Relaxed surfaces of MgV3O8 (P21/c)

Miller indices refer to the conventional cell with roughly a = 7.8 Å, b = 8.7 Å, c = 10.6 Å, beta = 119.9°. A slab's termination, or an adsorbate's site, needn't be the most stable one. Unless it was free, the lattice is the bulk crystal's, which may come from another functional.

A (100) slab with O added as an adsorbate (Mg8O65V24, net moment 6 μB), relaxed in r2SCAN+U with the first 28 atoms held:
97
Lattice="8.5465 0 0 0 10.3536 0 0 0 26.5771" pbc="T T F"
O 2.997 1.885 6.077
O 1.272 7.062 6.079
O 8.48 4.515 6.41
O 5.696 4.602 6.443
O 4.336 9.692 6.412
O 7.118 9.779 6.443
O 5.733 1.914 6.526
O 2.957 4.708 6.497
O 7.082 7.091 6.52
O 1.311 9.886 6.497
O 8.494 1.955 6.717
O 4.32 7.132 6.715
V 4.267 1.091 6.767
Mg 1.598 3.235 6.776
V 0 6.268 6.765
Mg 2.671 8.413 6.776
V 8.475 0.219 7.043
V 7.018 3.29 7.017
V 4.34 5.396 7.043
V 5.797 8.466 7.017
O 3.911 1.148 8.474
O 0.349 6.324 8.473
O 6.97 3.438 8.622
O 5.848 8.611 8.621
O 1.673 3.337 8.838
O 4.341 5.131 8.816
O 2.598 8.516 8.837
O 8.473 10.304 8.816
V 4.159 1.116 10.222
V 0.093 6.288 10.215
V 0.029 0.247 10.519
V 1.529 3.305 10.459
V 4.239 5.428 10.52
O 7.227 7.053 10.536
V 2.728 8.488 10.463
O 5.564 1.888 10.566
O 0.04 1.984 10.729
Mg 6.958 3.322 10.727
O 0.047 4.602 10.713
O 4.222 7.163 10.724
Mg 5.852 8.501 10.715
O 4.216 9.784 10.714
O 1.403 7.136 10.842
O 2.841 1.948 10.852
O 2.826 4.669 11.144
O 1.434 9.845 11.156
O 7.232 9.921 11.223
O 5.572 4.748 11.252
O 1.278 3.166 12.842
O 2.976 8.364 12.815
O 7.078 3.216 12.93
O 5.759 8.44 12.929
O 7.149 5.954 13.232
O 5.785 0.696 13.312
Mg 2.688 4.589 13.333
O 8.432 8.501 13.328
O 8.449 0.71 13.389
O 4.318 3.351 13.371
O 4.309 5.952 13.369
Mg 1.582 9.774 13.397
O 1.319 6.054 13.477
V 4.304 7.68 13.545
O 2.962 0.841 13.592
V 8.489 2.473 13.552
V 5.782 4.606 13.616
V 6.945 9.81 13.611
V 8.456 6.811 13.84
V 4.351 1.661 13.975
O 0.016 2.785 15.249
O 5.954 4.595 15.232
O 4.207 8 15.224
O 6.857 9.649 15.212
O 1.498 9.502 15.431
O 2.608 4.486 15.473
O 4.533 1.717 15.569
O 8.283 6.756 15.594
V 0.023 2.462 17.01
V 4.178 7.672 17.004
V 1.505 9.739 17.04
V 2.7 4.546 17.08
O 8.518 0.75 17.277
Mg 5.807 4.625 17.263
O 4.165 5.937 17.267
V 0.019 6.779 17.313
Mg 6.869 9.821 17.348
O 2.665 0.686 17.52
O 7.219 3.169 17.577
O 1.436 3.285 17.573
O 4.065 3.51 17.604
O 1.51 5.905 17.594
O 5.566 8.302 17.592
O 2.806 8.406 17.618
O 0.013 8.497 17.702
O 5.544 0.772 17.911
O 7.275 5.967 17.919
V 4.085 1.592 18.098
O 3.864 1.749 19.658

A (100) slab with O added as an adsorbate (Mg8O65V24, net moment 6 μB), relaxed in r2SCAN+U with the first 28 atoms held:
97
Lattice="8.5465 0 0 0 10.3536 0 0 0 26.5771" pbc="T T F"
O 2.997 1.885 6.077
O 1.272 7.062 6.079
O 8.48 4.515 6.41
O 5.696 4.602 6.443
O 4.336 9.692 6.412
O 7.118 9.779 6.443
O 5.733 1.914 6.526
O 2.957 4.708 6.497
O 7.082 7.091 6.52
O 1.311 9.886 6.497
O 8.494 1.955 6.717
O 4.32 7.132 6.715
V 4.267 1.091 6.767
Mg 1.598 3.235 6.776
V 0 6.268 6.765
Mg 2.671 8.413 6.776
V 8.475 0.219 7.043
V 7.018 3.29 7.017
V 4.34 5.396 7.043
V 5.797 8.466 7.017
O 3.911 1.148 8.474
O 0.349 6.324 8.473
O 6.97 3.438 8.622
O 5.848 8.611 8.621
O 1.673 3.337 8.838
O 4.341 5.131 8.816
O 2.598 8.516 8.837
O 8.473 10.304 8.816
V 4.156 1.113 10.223
V 0.096 6.286 10.215
V 0.022 0.245 10.518
V 1.529 3.303 10.46
V 4.236 5.424 10.521
O 7.233 7.056 10.541
V 2.729 8.482 10.46
O 5.56 1.885 10.572
O 0.035 1.981 10.727
Mg 6.957 3.32 10.733
O 0.046 4.6 10.711
O 4.221 7.162 10.727
Mg 5.849 8.496 10.717
O 4.213 9.781 10.718
O 2.836 1.943 10.849
O 1.41 7.13 10.84
O 2.827 4.663 11.145
O 5.57 4.745 11.249
O 1.428 9.836 11.154
O 7.223 9.924 11.22
O 1.279 3.156 12.839
O 2.972 8.351 12.832
O 7.081 3.216 12.943
O 5.752 8.44 12.949
O 7.128 5.952 13.235
O 5.782 0.695 13.337
O 8.422 8.501 13.338
Mg 1.566 9.77 13.347
O 8.444 0.703 13.394
O 4.318 3.331 13.376
Mg 2.681 4.583 13.366
O 4.312 5.95 13.374
O 1.298 6.047 13.461
O 2.957 0.822 13.573
V 8.494 2.47 13.562
V 5.784 4.595 13.632
V 4.302 7.672 13.559
V 6.946 9.809 13.634
V 8.441 6.802 13.843
V 4.334 1.649 13.978
O 5.96 4.576 15.245
O 4.199 7.989 15.249
O 6.852 9.649 15.237
O 0.039 2.761 15.253
O 2.633 4.514 15.44
O 1.468 9.526 15.425
O 4.479 1.696 15.58
O 8.273 6.75 15.588
V 0.086 2.444 17.027
V 4.137 7.679 17.019
V 1.506 9.744 17.025
V 2.747 4.576 17.054
O 2.664 0.584 17.316
O 0.022 0.686 17.306
Mg 5.852 4.598 17.298
O 4.2 5.979 17.302
V 8.528 6.772 17.323
Mg 6.873 9.836 17.359
O 1.506 3.147 17.579
O 7.316 3.197 17.622
O 4.205 3.48 17.641
O 1.39 5.883 17.637
O 2.672 8.375 17.573
O 5.471 8.39 17.63
O 0.031 8.534 17.68
O 5.558 0.844 17.903
O 7.197 6.019 17.931
V 4.098 1.657 18.003
O 3.704 1.648 19.536

A (100) slab with O added as an adsorbate (Mg8O65V24, net moment 6 μB), relaxed in r2SCAN+U with the first 28 atoms held:
97
Lattice="8.5465 0 0 0 10.3536 0 0 0 26.5771" pbc="T T F"
O 2.997 1.885 6.077
O 1.272 7.062 6.079
O 8.48 4.515 6.41
O 5.696 4.602 6.443
O 4.336 9.692 6.412
O 7.118 9.779 6.443
O 5.733 1.914 6.526
O 2.957 4.708 6.497
O 7.082 7.091 6.52
O 1.311 9.886 6.497
O 8.494 1.955 6.717
O 4.32 7.132 6.715
V 4.267 1.091 6.767
Mg 1.598 3.235 6.776
V 0 6.268 6.765
Mg 2.671 8.413 6.776
V 8.475 0.219 7.043
V 7.018 3.29 7.017
V 4.34 5.396 7.043
V 5.797 8.466 7.017
O 3.911 1.148 8.474
O 0.349 6.324 8.473
O 6.97 3.438 8.622
O 5.848 8.611 8.621
O 1.673 3.337 8.838
O 4.341 5.131 8.816
O 2.598 8.516 8.837
O 8.473 10.304 8.816
V 4.161 1.116 10.226
V 0.095 6.288 10.215
V 0.018 0.249 10.52
V 1.53 3.303 10.458
V 4.247 5.424 10.52
O 7.233 7.059 10.546
V 2.731 8.486 10.46
O 5.569 1.884 10.561
O 0.041 1.985 10.724
Mg 6.96 3.321 10.733
O 0.05 4.603 10.713
O 4.221 7.158 10.722
Mg 5.851 8.505 10.73
O 4.214 9.782 10.71
O 2.842 1.951 10.849
O 1.41 7.131 10.836
O 2.839 4.659 11.144
O 1.433 9.847 11.14
O 5.582 4.752 11.262
O 7.231 9.929 11.252
O 1.287 3.158 12.849
O 2.962 8.347 12.811
O 7.101 3.238 12.927
O 5.708 8.43 12.916
Mg 2.724 4.559 13.311
O 7.159 5.978 13.288
O 8.52 8.462 13.342
Mg 1.589 9.796 13.314
O 8.478 0.741 13.383
O 4.338 3.339 13.434
O 4.324 5.942 13.385
O 1.343 6.003 13.431
O 5.707 0.77 13.488
V 4.301 7.677 13.536
O 2.933 0.854 13.583
V 8.497 2.472 13.556
V 5.794 4.59 13.626
V 6.986 9.779 13.675
V 8.513 6.794 13.835
V 4.317 1.636 14.07
O 6.002 4.583 15.247
O 0.045 2.75 15.292
O 4.206 8.003 15.251
O 6.937 9.569 15.293
O 1.49 9.571 15.434
O 2.613 4.538 15.504
O 8.484 6.72 15.638
O 4.331 1.73 15.72
V 0.095 2.427 17.016
V 4.133 7.677 16.987
V 1.508 9.721 17.034
V 2.735 4.543 17.102
Mg 5.888 4.645 17.241
O 0.027 0.692 17.323
O 4.205 5.972 17.271
V 0.095 6.767 17.334
Mg 6.872 9.792 17.302
O 2.681 0.501 17.419
O 1.579 3.151 17.544
O 2.619 8.291 17.527
O 7.346 3.201 17.627
O 4.179 3.573 17.602
O 1.533 5.796 17.721
O 5.439 8.392 17.659
O 0.035 8.507 17.705
O 5.598 0.831 17.904
V 4.145 1.64 17.889
O 7.297 6.017 17.891
O 3.739 1.773 19.417

A (100) slab with O2H added as an adsorbate (HMg8O66V24, net moment 7 μB), relaxed in r2SCAN+U with the first 28 atoms held:
99
Lattice="8.5465 0 0 0 10.3536 0 0 0 26.5771" pbc="T T F"
O 2.997 1.885 6.077
O 1.272 7.062 6.079
O 8.48 4.515 6.41
O 5.696 4.602 6.443
O 4.336 9.692 6.412
O 7.118 9.779 6.443
O 5.733 1.914 6.526
O 2.957 4.708 6.497
O 7.082 7.091 6.52
O 1.311 9.886 6.497
O 8.494 1.955 6.717
O 4.32 7.132 6.715
V 4.267 1.091 6.767
Mg 1.598 3.235 6.776
V 0 6.268 6.765
Mg 2.671 8.413 6.776
V 8.475 0.219 7.043
V 7.018 3.29 7.017
V 4.34 5.396 7.043
V 5.797 8.466 7.017
O 3.911 1.148 8.474
O 0.349 6.324 8.473
O 6.97 3.438 8.622
O 5.848 8.611 8.621
O 1.673 3.337 8.838
O 4.341 5.131 8.816
O 2.598 8.516 8.837
O 8.473 10.304 8.816
V 4.169 1.117 10.219
V 0.093 6.291 10.214
V 0.021 0.25 10.52
O 5.583 1.879 10.542
V 1.535 3.307 10.461
V 4.244 5.427 10.519
O 7.227 7.058 10.533
V 2.73 8.486 10.461
O 0.045 1.983 10.712
Mg 6.966 3.322 10.729
O 0.051 4.605 10.707
O 4.22 7.16 10.714
Mg 5.847 8.502 10.726
O 4.215 9.784 10.708
O 1.402 7.138 10.847
O 2.859 1.958 10.858
O 2.831 4.674 11.142
O 1.436 9.854 11.144
O 5.576 4.74 11.254
O 7.232 9.924 11.254
O 1.3 3.178 12.816
O 2.967 8.363 12.811
O 7.105 3.242 12.923
O 5.71 8.426 12.916
O 7.146 5.963 13.214
O 5.669 0.789 13.314
Mg 2.7 4.591 13.331
O 8.491 8.484 13.343
Mg 1.579 9.78 13.336
O 8.492 0.757 13.363
O 4.329 3.318 13.38
O 4.322 5.942 13.361
O 1.321 6.039 13.513
V 4.298 7.678 13.544
O 2.945 0.874 13.612
V 8.516 2.492 13.551
V 5.81 4.61 13.601
V 7.002 9.786 13.613
V 8.457 6.804 13.844
V 4.357 1.646 13.952
O 5.971 4.587 15.222
O 4.208 7.994 15.248
O 6.893 9.7 15.236
O 0.074 2.791 15.258
O 2.672 4.481 15.438
O 1.544 9.556 15.428
O 8.221 6.752 15.598
O 4.565 1.697 15.682
V 0.09 2.497 17.021
V 2.761 4.614 17.039
V 4.203 7.701 17.013
V 1.518 9.747 17.025
O 0.058 0.756 17.325
Mg 5.886 4.67 17.264
O 4.223 5.97 17.313
V 0.01 6.793 17.302
Mg 6.959 9.814 17.271
O 2.795 0.737 17.445
V 4.242 1.641 17.449
O 7.267 3.197 17.585
O 1.466 3.285 17.611
O 4.207 3.477 17.622
O 1.478 5.965 17.567
O 5.58 8.368 17.598
O 2.826 8.452 17.634
O 0.061 8.541 17.676
O 5.593 0.82 17.917
O 7.28 6.006 17.987
O 3.694 1.807 19.521
O 4.688 2.331 20.275
H 4.269 2.419 21.149

A (100) slab with O2H added as an adsorbate (HMg8O66V24, net moment 7 μB), relaxed in r2SCAN+U with the first 28 atoms held:
99
Lattice="8.5465 0 0 0 10.3536 0 0 0 26.5771" pbc="T T F"
O 2.997 1.885 6.077
O 1.272 7.062 6.079
O 8.48 4.515 6.41
O 5.696 4.602 6.443
O 4.336 9.692 6.412
O 7.118 9.779 6.443
O 5.733 1.914 6.526
O 2.957 4.708 6.497
O 7.082 7.091 6.52
O 1.311 9.886 6.497
O 8.494 1.955 6.717
O 4.32 7.132 6.715
V 4.267 1.091 6.767
Mg 1.598 3.235 6.776
V 0 6.268 6.765
Mg 2.671 8.413 6.776
V 8.475 0.219 7.043
V 7.018 3.29 7.017
V 4.34 5.396 7.043
V 5.797 8.466 7.017
O 3.911 1.148 8.474
O 0.349 6.324 8.473
O 6.97 3.438 8.622
O 5.848 8.611 8.621
O 1.673 3.337 8.838
O 4.341 5.131 8.816
O 2.598 8.516 8.837
O 8.473 10.304 8.816
V 4.164 1.117 10.223
V 0.092 6.29 10.213
V 0.018 0.249 10.52
V 1.531 3.304 10.459
V 4.244 5.427 10.518
O 7.227 7.058 10.535
V 2.729 8.487 10.461
O 5.575 1.882 10.554
O 0.041 1.984 10.716
Mg 6.961 3.322 10.729
O 0.05 4.604 10.709
O 4.218 7.159 10.716
Mg 5.848 8.504 10.727
O 4.214 9.785 10.709
O 1.403 7.137 10.839
O 2.848 1.953 10.857
O 2.833 4.667 11.14
O 1.434 9.853 11.144
O 5.576 4.747 11.259
O 7.229 9.929 11.254
O 1.292 3.165 12.829
O 2.966 8.361 12.808
O 7.101 3.239 12.917
O 5.709 8.43 12.909
O 7.15 5.974 13.238
Mg 2.713 4.574 13.305
O 8.506 8.468 13.332
Mg 1.589 9.79 13.338
O 8.485 0.746 13.367
O 5.682 0.783 13.431
O 4.332 3.328 13.415
O 4.319 5.945 13.377
O 1.33 6.018 13.446
V 8.503 2.478 13.544
V 4.3 7.684 13.541
V 5.799 4.604 13.606
V 6.993 9.78 13.637
O 2.938 0.875 13.654
V 8.486 6.796 13.826
V 4.342 1.653 14.052
O 5.99 4.592 15.225
O 4.217 8.022 15.243
O 0.047 2.762 15.267
O 6.93 9.615 15.257
O 1.521 9.518 15.426
O 2.59 4.517 15.458
O 8.36 6.701 15.61
O 4.466 1.768 15.742
V 0.066 2.452 17.006
V 4.19 7.692 16.999
V 1.493 9.687 17.024
V 2.723 4.569 17.056
Mg 5.856 4.65 17.237
O 0.038 0.729 17.321
O 4.184 5.964 17.258
V 0.051 6.747 17.31
Mg 6.939 9.752 17.276
O 2.773 0.654 17.495
O 4.122 3.565 17.533
V 4.18 1.578 17.643
O 7.261 3.166 17.574
O 1.49 3.265 17.56
O 5.564 8.316 17.633
O 2.789 8.392 17.627
O 1.535 5.888 17.653
O 0.041 8.481 17.688
O 5.589 0.748 17.846
O 7.296 5.964 17.935
O 3.839 1.916 19.434
O 4.971 2.523 20.053
H 4.54 2.96 20.8

A (100) slab with O2H added as an adsorbate (HMg8O66V24, net moment 7 μB), relaxed in r2SCAN+U with the first 28 atoms held:
99
Lattice="8.5465 0 0 0 10.3536 0 0 0 26.5771" pbc="T T F"
O 2.997 1.885 6.077
O 1.272 7.062 6.079
O 8.48 4.515 6.41
O 5.696 4.602 6.443
O 4.336 9.692 6.412
O 7.118 9.779 6.443
O 5.733 1.914 6.526
O 2.957 4.708 6.497
O 7.082 7.091 6.52
O 1.311 9.886 6.497
O 8.494 1.955 6.717
O 4.32 7.132 6.715
V 4.267 1.091 6.767
Mg 1.598 3.235 6.776
V 0 6.268 6.765
Mg 2.671 8.413 6.776
V 8.475 0.219 7.043
V 7.018 3.29 7.017
V 4.34 5.396 7.043
V 5.797 8.466 7.017
O 3.911 1.148 8.474
O 0.349 6.324 8.473
O 6.97 3.438 8.622
O 5.848 8.611 8.621
O 1.673 3.337 8.838
O 4.341 5.131 8.816
O 2.598 8.516 8.837
O 8.473 10.304 8.816
V 4.17 1.115 10.223
V 0.106 6.288 10.215
V 0.032 0.247 10.522
O 5.584 1.878 10.547
V 1.538 3.302 10.461
V 4.242 5.425 10.516
V 2.739 8.484 10.461
O 7.251 7.066 10.556
O 0.046 1.985 10.726
Mg 6.966 3.32 10.719
O 0.055 4.603 10.717
O 4.23 7.159 10.72
Mg 5.855 8.501 10.728
O 4.221 9.781 10.709
O 1.426 7.121 10.838
O 2.858 1.955 10.858
O 1.444 9.846 11.146
O 2.837 4.66 11.163
O 5.585 4.743 11.213
O 7.244 9.919 11.249
O 1.296 3.171 12.841
O 2.974 8.338 12.822
O 7.072 3.282 12.947
O 5.722 8.418 12.918
O 7.034 5.913 13.22
O 5.707 0.765 13.343
Mg 2.708 4.588 13.334
O 8.499 8.443 13.317
O 8.502 0.751 13.36
O 4.44 3.384 13.397
O 4.367 5.911 13.381
Mg 1.612 9.785 13.369
O 1.248 6.001 13.462
O 2.952 0.882 13.637
V 8.513 2.477 13.561
V 5.82 4.583 13.613
V 4.316 7.671 13.553
V 7.002 9.79 13.626
V 8.416 6.791 13.827
V 4.383 1.627 14.03
O 0.048 2.773 15.243
O 6.023 4.545 15.21
O 4.233 7.986 15.238
O 6.935 9.651 15.243
O 2.671 4.495 15.385
O 1.538 9.497 15.42
O 8.21 6.747 15.554
O 4.57 1.678 15.659
V 0.102 2.458 17.027
V 2.776 4.591 16.997
V 4.222 7.675 17.02
V 1.532 9.708 17.02
O 0.08 0.721 17.326
Mg 5.876 4.6 17.336
O 4.247 5.943 17.283
V 0.002 6.768 17.291
Mg 6.966 9.794 17.276
O 2.81 0.703 17.416
O 4.222 3.444 17.55
O 1.455 5.944 17.54
O 1.481 3.239 17.576
O 7.291 3.164 17.606
O 5.6 8.333 17.605
O 2.846 8.416 17.64
O 0.061 8.504 17.674
V 4.195 1.62 17.794
O 5.625 0.783 17.89
O 7.267 5.972 17.951
O 3.707 1.658 19.555
O 4.84 2.384 20.069
H 5.425 1.66 20.344

A (100) slab with O2H added as an adsorbate (HMg8O66V24, net moment 7 μB), relaxed in r2SCAN+U with the first 28 atoms held:
99
Lattice="8.5465 0 0 0 10.3536 0 0 0 26.5771" pbc="T T F"
O 2.997 1.885 6.077
O 1.272 7.062 6.079
O 8.48 4.515 6.41
O 5.696 4.602 6.443
O 4.336 9.692 6.412
O 7.118 9.779 6.443
O 5.733 1.914 6.526
O 2.957 4.708 6.497
O 7.082 7.091 6.52
O 1.311 9.886 6.497
O 8.494 1.955 6.717
O 4.32 7.132 6.715
V 4.267 1.091 6.767
Mg 1.598 3.235 6.776
V 0 6.268 6.765
Mg 2.671 8.413 6.776
V 8.475 0.219 7.043
V 7.018 3.29 7.017
V 4.34 5.396 7.043
V 5.797 8.466 7.017
O 3.911 1.148 8.474
O 0.349 6.324 8.473
O 6.97 3.438 8.622
O 5.848 8.611 8.621
O 1.673 3.337 8.838
O 4.341 5.131 8.816
O 2.598 8.516 8.837
O 8.473 10.304 8.816
V 4.158 1.114 10.222
V 0.093 6.287 10.214
V 0.023 0.246 10.518
V 1.527 3.303 10.461
V 4.233 5.425 10.52
O 7.227 7.054 10.531
V 2.727 8.484 10.461
O 5.564 1.884 10.565
O 0.036 1.981 10.722
Mg 6.956 3.321 10.731
O 0.044 4.601 10.708
O 4.219 7.163 10.723
Mg 5.847 8.496 10.715
O 4.212 9.783 10.718
O 1.405 7.134 10.844
O 2.841 1.946 10.854
O 2.821 4.668 11.144
O 5.563 4.738 11.25
O 1.431 9.843 11.158
O 7.222 9.923 11.22
O 1.278 3.163 12.827
O 2.974 8.362 12.832
O 7.077 3.218 12.932
O 5.753 8.443 12.94
O 7.127 5.95 13.201
O 5.772 0.702 13.318
Mg 2.676 4.589 13.348
O 8.415 8.509 13.319
O 8.445 0.709 13.377
O 4.317 3.32 13.394
O 4.309 5.95 13.362
Mg 1.57 9.77 13.368
O 1.292 6.058 13.483
O 2.967 0.838 13.631
V 8.492 2.475 13.553
V 5.785 4.602 13.62
V 4.302 7.673 13.56
V 6.947 9.811 13.604
V 8.425 6.81 13.833
V 4.355 1.651 14.006
O 0.029 2.773 15.239
O 5.959 4.592 15.233
O 4.211 7.985 15.243
O 6.862 9.657 15.209
O 2.621 4.51 15.41
O 1.492 9.497 15.417
O 4.563 1.689 15.62
O 8.191 6.767 15.568
V 0.058 2.471 17.023
V 2.721 4.604 17.019
V 4.182 7.681 17.031
V 1.487 9.72 17.017
O 0.03 0.727 17.313
Mg 5.832 4.61 17.289
O 4.192 5.955 17.31
V 8.506 6.778 17.297
Mg 6.931 9.798 17.299
O 2.766 0.733 17.396
O 7.244 3.169 17.6
O 1.428 3.25 17.596
O 4.17 3.44 17.566
O 1.412 5.955 17.567
O 5.563 8.341 17.608
O 2.809 8.438 17.639
O 0.017 8.524 17.674
V 4.147 1.633 17.824
O 5.578 0.787 17.873
O 7.221 5.981 17.95
O 3.662 1.604 19.581
O 4.803 2.337 20.069
H 5.408 1.615 20.305

A (100) slab with O2H added as an adsorbate (HMg8O66V24, net moment 7 μB), relaxed in r2SCAN+U with the first 28 atoms held:
99
Lattice="8.5465 0 0 0 10.3536 0 0 0 26.5771" pbc="T T F"
O 2.997 1.885 6.077
O 1.272 7.062 6.079
O 8.48 4.515 6.41
O 5.696 4.602 6.443
O 4.336 9.692 6.412
O 7.118 9.779 6.443
O 5.733 1.914 6.526
O 2.957 4.708 6.497
O 7.082 7.091 6.52
O 1.311 9.886 6.497
O 8.494 1.955 6.717
O 4.32 7.132 6.715
V 4.267 1.091 6.767
Mg 1.598 3.235 6.776
V 0 6.268 6.765
Mg 2.671 8.413 6.776
V 8.475 0.219 7.043
V 7.018 3.29 7.017
V 4.34 5.396 7.043
V 5.797 8.466 7.017
O 3.911 1.148 8.474
O 0.349 6.324 8.473
O 6.97 3.438 8.622
O 5.848 8.611 8.621
O 1.673 3.337 8.838
O 4.341 5.131 8.816
O 2.598 8.516 8.837
O 8.473 10.304 8.816
V 4.168 1.116 10.222
V 0.095 6.291 10.214
V 0.017 0.25 10.519
O 5.58 1.879 10.548
V 1.535 3.307 10.461
V 4.245 5.426 10.519
O 7.23 7.06 10.535
V 2.732 8.484 10.459
O 0.043 1.983 10.712
Mg 6.963 3.323 10.73
O 0.05 4.605 10.706
O 4.22 7.16 10.715
Mg 5.847 8.502 10.724
O 4.214 9.783 10.711
O 1.407 7.135 10.842
O 2.855 1.955 10.856
O 2.834 4.671 11.143
O 1.434 9.852 11.142
O 5.576 4.741 11.255
O 7.226 9.931 11.255
O 1.301 3.175 12.806
O 2.968 8.356 12.818
O 7.106 3.241 12.924
O 5.706 8.427 12.913
O 7.144 5.965 13.231
Mg 2.709 4.585 13.33
O 8.489 8.476 13.319
Mg 1.577 9.785 13.312
O 5.662 0.784 13.387
O 8.487 0.754 13.364
O 4.332 3.316 13.421
O 4.329 5.943 13.365
V 8.518 2.49 13.542
O 1.319 6.029 13.484
V 4.302 7.675 13.545
O 2.928 0.874 13.643
V 5.809 4.601 13.619
V 6.996 9.787 13.615
V 8.466 6.804 13.838
V 4.337 1.641 14.028
O 0.09 2.796 15.25
O 5.994 4.592 15.238
O 6.912 9.658 15.238
O 4.217 7.991 15.261
O 2.709 4.558 15.437
O 1.487 9.478 15.393
O 8.275 6.755 15.603
O 4.49 1.701 15.739
V 0.156 2.485 17.001
V 2.8 4.643 17.039
V 4.185 7.722 17.015
V 1.566 9.776 16.974
O 2.733 0.625 17.146
Mg 6.982 9.815 17.246
O 0.099 0.718 17.288
Mg 5.956 4.686 17.271
O 4.259 6.015 17.335
V 0.034 6.808 17.31
V 4.281 1.714 17.6
O 1.571 3.21 17.553
O 7.383 3.234 17.609
O 4.319 3.505 17.615
O 1.465 5.935 17.614
O 2.733 8.434 17.59
O 5.515 8.458 17.62
O 0.089 8.562 17.67
O 5.689 0.911 17.883
O 7.27 6.066 17.98
O 3.409 1.404 19.207
O 4.408 2.099 19.958
H 4.99 1.371 20.235

A (100) slab with OH added as an adsorbate (HMg8O65V24, net moment 7 μB), relaxed in r2SCAN+U with the first 28 atoms held:
98
Lattice="8.5465 0 0 0 10.3536 0 0 0 26.5771" pbc="T T F"
O 2.997 1.885 6.077
O 1.272 7.062 6.079
O 8.48 4.515 6.41
O 5.696 4.602 6.443
O 4.336 9.692 6.412
O 7.118 9.779 6.443
O 5.733 1.914 6.526
O 2.957 4.708 6.497
O 7.082 7.091 6.52
O 1.311 9.886 6.497
O 8.494 1.955 6.717
O 4.32 7.132 6.715
V 4.267 1.091 6.767
Mg 1.598 3.235 6.776
V 0 6.268 6.765
Mg 2.671 8.413 6.776
V 8.475 0.219 7.043
V 7.018 3.29 7.017
V 4.34 5.396 7.043
V 5.797 8.466 7.017
O 3.911 1.148 8.474
O 0.349 6.324 8.473
O 6.97 3.438 8.622
O 5.848 8.611 8.621
O 1.673 3.337 8.838
O 4.341 5.131 8.816
O 2.598 8.516 8.837
O 8.473 10.304 8.816
V 4.179 1.116 10.214
V 0.092 6.29 10.213
V 0.036 0.244 10.523
O 5.601 1.871 10.514
V 1.54 3.304 10.462
V 4.241 5.43 10.518
O 7.22 7.049 10.521
V 2.725 8.495 10.463
O 0.056 1.98 10.722
Mg 6.974 3.318 10.72
O 0.055 4.603 10.705
O 4.214 7.164 10.721
Mg 5.851 8.503 10.72
O 4.22 9.783 10.701
O 2.882 1.966 10.872
O 1.391 7.147 10.855
O 2.825 4.682 11.136
O 1.449 9.865 11.136
O 5.575 4.733 11.245
O 7.256 9.902 11.272
O 1.301 3.183 12.818
O 2.955 8.389 12.828
O 7.098 3.234 12.917
O 5.715 8.411 12.901
O 5.649 0.768 13.154
O 7.147 5.956 13.168
O 4.318 3.324 13.327
Mg 2.687 4.6 13.329
O 4.305 5.94 13.328
O 8.502 0.762 13.402
O 8.499 8.5 13.402
O 1.318 6.049 13.546
V 4.293 7.674 13.521
Mg 1.589 9.765 13.542
V 8.515 2.5 13.552
V 5.804 4.622 13.57
V 6.997 9.79 13.58
O 2.956 0.876 13.71
V 8.438 6.799 13.844
V 4.399 1.65 13.852
O 5.926 4.613 15.196
O 4.208 7.964 15.226
O 6.813 9.765 15.2
O 0.054 2.844 15.252
O 2.667 4.467 15.44
O 4.862 1.73 15.552
O 8.122 6.711 15.57
O 1.549 9.603 15.652
V 0.025 2.549 17.012
V 2.7 4.641 17.041
V 4.185 7.688 16.991
O 2.788 0.914 17.197
V 4.295 1.702 17.206
O 8.543 0.8 17.303
Mg 5.84 4.699 17.256
O 4.189 5.963 17.33
V 8.488 6.818 17.273
V 1.477 9.876 17.297
Mg 6.889 9.858 17.251
O 7.171 3.206 17.545
O 1.434 6.033 17.52
O 1.363 3.349 17.639
O 4.177 3.419 17.644
O 5.556 8.38 17.555
O 2.831 8.503 17.56
O 8.511 8.56 17.582
O 5.46 0.829 17.974
O 7.229 6.017 17.977
O 1.583 9.999 19.138
H 2.293 9.598 19.649
